Relaxed crystal structures

BaPdSc2O6 (I4/mmm), relaxed in r2SCAN:
{"group": "I4/mmm", "cell": {"a": 7.578, "c": 10.3}, "sites": [["Ba", "4e", 0, 0, 0.2129], ["Pd", "4c", 0, 0.5, 0], ["Sc", "8h", 0.28, 0.28, 0], ["O", "8i", 0.2417, 0, 0], ["O", "16n", 0, 0.2814, 0.3802]]}

BaPdSc2O6 (Cmcm), relaxed in r2SCAN:
{"group": "Cmcm", "cell": {"a": 9.364, "b": 5.314, "c": 12.62}, "sites": [["Ba", "4c", 0, 0.6864, 0.25], ["Pd", "4a", 0, 0, 0], ["Sc", "8e", 0.3318, 0, 0], ["O", "8f", 0, 0.3288, 0.0856], ["O", "16h", 0.1595, 0.8377, 0.0851]]}

BaPdSc2O6 (P21/c), relaxed in r2SCAN:
{"group": "P2_1/a", "cell": {"a": 11.771, "b": 11.387, "c": 9.293, "beta": 122.03}, "sites": [["Ba", "4e", 0.7513, 0.6495, 0.2135], ["Ba", "4e", 0.7584, 0.6621, 0.6154], ["Sc", "4e", 0.4265, 0.105, 0.3669], ["Sc", "4e", 0.4181, 0.1054, 0.6954], ["Pd", "4e", 0.4255, 0.1022, 0.0311], ["Sc", "4e", 0.4271, 0.6084, 0.3711], ["Pd", "4e", 0.4404, 0.6039, 0.7116], ["Sc", "4e", 0.421, 0.6194, 0.029], ["O", "4e", 0.2038, 0.1291, 0.226], ["O", "4e", 0.2051, 0.1406, 0.5505], ["O", "4e", 0.2173, 0.1441, 0.8931], ["O", "4e", 0.1069, 0.4793, 0.1421], ["O", "4e", 0.1086, 0.4809, 0.4898], ["O", "4e", 0.1024, 0.49, 0.8281], ["O", "4e", 0.5197, 0.7821, 0.4247], ["O", "4e", 0.5173, 0.7823, 0.7661], ["O", "4e", 0.5294, 0.7818, 0.1026], ["O", "4e", 0.4341, 0.427, 0.3656], ["O", "4e", 0.4272, 0.4276, 0.698], ["O", "4e", 0.438, 0.4341, 0.0504]]}

BaPdSc2O6 (C2/m), relaxed in r2SCAN:
{"group": "C2/m", "cell": {"a": 5.31, "b": 9.372, "c": 6.611, "beta": 107.17}, "sites": [["Ba", "2d", 0, 0.5, 0.5], ["Pd", "2a", 0, 0, 0], ["Sc", "4g", 0, 0.3317, 0], ["O", "4i", 0.7339, 0, 0.1713], ["O", "8j", 0.2247, 0.1596, 0.1698]]}

BaPdSc2O6 (P21/c), relaxed in r2SCAN:
{"group": "P2_1/a", "cell": {"a": 9.561, "b": 12.297, "c": 9.324, "beta": 89.13}, "sites": [["Ba", "4e", 0.6165, 0.1008, 0.0911], ["Ba", "4e", 0.6421, 0.08, 0.6145], ["Pd", "4e", 0.2633, 0.1652, 0.078], ["Sc", "4e", 0.2787, 0.179, 0.4098], ["Pd", "4e", 0.2677, 0.1665, 0.7465], ["Sc", "4e", 0.9843, 0.1146, 0.2507], ["Sc", "4e", 0.9926, 0.1119, 0.5793], ["Sc", "4e", 0.9819, 0.1211, 0.9126], ["O", "4e", 0.1115, 0.0421, 0.0761], ["O", "4e", 0.107, 0.0411, 0.4079], ["O", "4e", 0.1157, 0.0441, 0.7558], ["O", "4e", 0.1459, 0.2259, 0.2427], ["O", "4e", 0.1516, 0.2204, 0.5845], ["O", "4e", 0.1525, 0.2295, 0.9126], ["O", "4e", 0.3764, 0.0983, 0.2346], ["O", "4e", 0.374, 0.0953, 0.5802], ["O", "4e", 0.3806, 0.1105, 0.912], ["O", "4e", 0.3797, 0.3038, 0.0825], ["O", "4e", 0.3727, 0.3252, 0.4193], ["O", "4e", 0.3767, 0.3094, 0.7439]]}

BaPdSc2O6 (P-31m), relaxed in r2SCAN:
{"group": "P-31m", "cell": {"a": 5.383, "c": 6.353}, "sites": [["Ba", "1b", 0, 0, 0.5], ["Pd", "1a", 0, 0, 0], ["Sc", "2c", "1/3", "2/3", 0], ["O", "6k", 0.3207, 0, 0.1682]]}

BaPdSc2O6 (P312), relaxed in r2SCAN:
{"group": "P312", "cell": {"a": 5.309, "c": 6.452}, "sites": [["Ba", "1d", "1/3", "2/3", 0.5], ["Pd", "1a", 0, 0, 0], ["Sc", "1c", "1/3", "2/3", 0], ["Sc", "1e", "2/3", "1/3", 0], ["O", "6l", 0.3224, -0.0033, 0.1701]]}

BaPdSc2O6 (P63/mcm), relaxed in r2SCAN:
{"group": "P6_3/mcm", "cell": {"a": 5.383, "c": 12.691}, "sites": [["Ba", "2a", 0, 0, 0.25], ["Pd", "2b", 0, 0, 0], ["Sc", "4d", "1/3", "2/3", 0], ["O", "12k", 0.3207, 0, 0.0842]]}

BaPdSc2O6 (P21/c), relaxed in r2SCAN:
{"group": "P2_1/a", "cell": {"a": 11.366, "b": 12.267, "c": 9.366, "beta": 122.59}, "sites": [["Ba", "4e", 0.6084, 0.1026, 0.1624], ["Ba", "4e", 0.6432, 0.0791, 0.6994], ["Pd", "4e", 0.2636, 0.1675, 0.9238], ["Pd", "4e", 0.2625, 0.1685, 0.2553], ["Sc", "4e", 0.2711, 0.1711, 0.594], ["Sc", "4e", 0.9902, 0.1191, 0.9055], ["Sc", "4e", 0.981, 0.12, 0.2371], ["Sc", "4e", 0.978, 0.1116, 0.5706], ["O", "4e", 0.1172, 0.0416, 0.8292], ["O", "4e", 0.1102, 0.0447, 0.1531], ["O", "4e", 0.0999, 0.047, 0.4785], ["O", "4e", 0.1516, 0.2317, 0.0143], ["O", "4e", 0.1456, 0.2274, 0.3403], ["O", "4e", 0.1436, 0.2192, 0.6849], ["O", "4e", 0.3738, 0.1067, 0.162], ["O", "4e", 0.3732, 0.0987, 0.4861], ["O", "4e", 0.3806, 0.1061, 0.8398], ["O", "4e", 0.3783, 0.3067, -0.0037], ["O", "4e", 0.3744, 0.3076, 0.3342], ["O", "4e", 0.3662, 0.3249, 0.6663]]}

BaPdSc2O6 (Pnma), relaxed in r2SCAN:
{"group": "Pnma", "cell": {"a": 9.991, "b": 9.34, "c": 11.453}, "sites": [["Ba", "8d", 0.7615, 0.0563, 0.6602], ["Sc", "8d", 0.42, 0.0873, 0.1022], ["Sc", "4c", 0.4192, 0.75, 0.0957], ["Pd", "8d", 0.4471, 0.0847, 0.6084], ["Sc", "4c", 0.4379, 0.75, 0.6264], ["O", "8d", 0.1932, 0.0752, 0.1345], ["O", "4c", 0.1822, 0.75, 0.1446], ["O", "8d", 0.1043, 0.0841, 0.4878], ["O", "4c", 0.1119, 0.75, 0.4808], ["O", "8d", 0.5202, 0.0813, 0.7795], ["O", "4c", 0.5345, 0.75, 0.7817], ["O", "8d", 0.4294, 0.0811, 0.4343], ["O", "4c", 0.4269, 0.75, 0.4264]]}

BaPdSc2O6 (P63/mcm), relaxed in r2SCAN+rVV10:
{"group": "P6_3/mcm", "cell": {"a": 5.366, "c": 12.637}, "sites": [["Ba", "2a", 0, 0, 0.25], ["Pd", "2b", 0, 0, 0], ["Sc", "4d", "1/3", "2/3", 0], ["O", "12k", 0.3211, 0, 0.0847]]}

BaPdSc2O6 (P21/c), relaxed in r2SCAN+rVV10:
{"group": "P2_1/a", "cell": {"a": 11.296, "b": 12.236, "c": 9.334, "beta": 122.56}, "sites": [["Ba", "4e", 0.6115, 0.1011, 0.1637], ["Ba", "4e", 0.6427, 0.079, 0.7016], ["Pd", "4e", 0.2651, 0.1677, 0.924], ["Pd", "4e", 0.2632, 0.1685, 0.255], ["Sc", "4e", 0.2716, 0.1716, 0.5937], ["Sc", "4e", 0.9907, 0.1189, 0.9053], ["Sc", "4e", 0.9814, 0.12, 0.2369], ["Sc", "4e", 0.9782, 0.1114, 0.5704], ["O", "4e", 0.1192, 0.0406, 0.8297], ["O", "4e", 0.1109, 0.0444, 0.1529], ["O", "4e", 0.1015, 0.0467, 0.4794], ["O", "4e", 0.1522, 0.2321, 0.0138], ["O", "4e", 0.1457, 0.228, 0.3398], ["O", "4e", 0.1437, 0.2193, 0.6849], ["O", "4e", 0.3759, 0.107, 0.1624], ["O", "4e", 0.3739, 0.0984, 0.4857], ["O", "4e", 0.3838, 0.1075, 0.8403], ["O", "4e", 0.3783, 0.3074, 0.996], ["O", "4e", 0.3756, 0.3072, 0.3349], ["O", "4e", 0.3655, 0.3258, 0.6656]]}

SrPdSc2O6 (P63/mcm), relaxed in r2SCAN:
{"group": "P6_3/mcm", "cell": {"a": 5.362, "c": 11.977}, "sites": [["Sr", "2a", 0, 0, 0.25], ["Pd", "2b", 0, 0, 0], ["Sc", "4d", "1/3", "2/3", 0], ["O", "12k", 0.3193, 0, 0.09]]}

SrPdSc2O6 (P21/c), relaxed in r2SCAN:
{"group": "P2_1/a", "cell": {"a": 11.273, "b": 11.956, "c": 9.349, "beta": 123.02}, "sites": [["Sr", "4e", 0.5981, 0.1106, 0.1528], ["Sr", "4e", 0.6466, 0.0784, 0.6856], ["Pd", "4e", 0.2655, 0.1631, 0.9279], ["Pd", "4e", 0.267, 0.1666, 0.2596], ["Sc", "4e", 0.2751, 0.1649, 0.5995], ["Sc", "4e", 0.991, 0.1193, 0.9077], ["Sc", "4e", 0.9818, 0.1211, 0.2386], ["Sc", "4e", 0.977, 0.114, 0.5713], ["O", "4e", 0.1157, 0.0395, 0.8297], ["O", "4e", 0.1161, 0.0403, 0.1576], ["O", "4e", 0.103, 0.047, 0.4822], ["O", "4e", 0.1559, 0.2338, 0.0201], ["O", "4e", 0.1506, 0.2303, 0.3437], ["O", "4e", 0.147, 0.2229, 0.6908], ["O", "4e", 0.3778, 0.0969, 0.1675], ["O", "4e", 0.3815, 0.0933, 0.4927], ["O", "4e", 0.3819, 0.0937, 0.8468], ["O", "4e", 0.3862, 0.3009, 0.0023], ["O", "4e", 0.3732, 0.3096, 0.3338], ["O", "4e", 0.3662, 0.323, 0.6692]]}

BaPdSc2O6 (P-1), relaxed in r2SCAN:
{"group": "P-1", "cell": {"a": 5.691, "b": 5.353, "c": 35.858, "alpha": 95.37, "beta": 90.21, "gamma": 89.93}, "sites": [["O", "2i", 0.341, 0.8613, 0.0215], ["O", "2i", 0.8404, 0.6658, 0.0217], ["Sc", "2i", 0.6964, 0.0208, 0.0315], ["Sc", "2i", 0.1955, 0.5182, 0.0311], ["O", "2i", 0.4726, 0.3332, 0.0539], ["O", "2i", 0.9725, 0.2351, 0.0537], ["Sc", "2i", 0.2501, 0.0451, 0.0758], ["Sc", "2i", 0.7488, 0.5502, 0.077], ["O", "2i", 0.6049, 0.9055, 0.0873], ["O", "2i", 0.1058, 0.7048, 0.0865], ["O", "2i", 0.7793, 0.4366, 0.1296], ["O", "2i", 0.2736, 0.2261, 0.1283], ["Sc", "2i", 0.1435, 0.5937, 0.1398], ["Sc", "2i", 0.6457, 0.0932, 0.141], ["O", "2i", 0.9185, 0.9017, 0.164], ["O", "2i", 0.4152, 0.8068, 0.1669], ["Sc", "2i", 0.7104, 0.6056, 0.1873], ["Sc", "2i", 0.2022, 0.1301, 0.1803], ["O", "2i", 0.0431, 0.4583, 0.1909], ["O", "2i", 0.5247, 0.2968, 0.191], ["Pd", "2i", 0.7431, 0.473, 0.2916], ["Pd", "2i", 0.7425, 0.9763, 0.2913], ["O", "2i", 0.7285, 0.6998, 0.2485], ["O", "2i", 0.9759, 0.74, 0.3121], ["O", "2i", 0.5214, 0.7415, 0.3147], ["O", "2i", 0.7548, 0.2519, 0.3337], ["O", "2i", 0.5016, 0.2157, 0.2747], ["O", "2i", 0.9737, 0.2112, 0.2708], ["Ba", "2i", 0.2448, 0.615, 0.2524], ["Ba", "2i", 0.245, 0.1552, 0.3393], ["Pd", "2i", 0.2481, 0.563, 0.4314], ["Pd", "2i", 0.2481, 0.0629, 0.4314], ["O", "2i", 0.2457, 0.7882, 0.3892], ["O", "2i", 0.4785, 0.8276, 0.4522], ["O", "2i", 0.0201, 0.8284, 0.4526], ["O", "2i", 0.2503, 0.3416, 0.4736], ["O", "2i", 0.476, 0.3013, 0.41], ["O", "2i", 0.018, 0.3021, 0.4104], ["Ba", "2i", 0.7472, 0.6831, 0.3845], ["Ba", "2i", 0.7492, 0.238, 0.4768]]}

BaPdSc2O6 (Cmcm), relaxed in r2SCAN+rVV10:
{"group": "Cmcm", "cell": {"a": 3.995, "b": 15.365, "c": 9.27}, "sites": [["Ba", "4c", 0, 0.0183, 0.25], ["Pd", "4c", 0, 0.6929, 0.25], ["Sc", "8f", 0, 0.3211, 0.0792], ["O", "4c", 0, 0.2169, 0.25], ["O", "4c", 0, 0.4018, 0.25], ["O", "8f", 0, 0.2172, 0.5876], ["O", "8f", 0, 0.399, 0.5975]]}
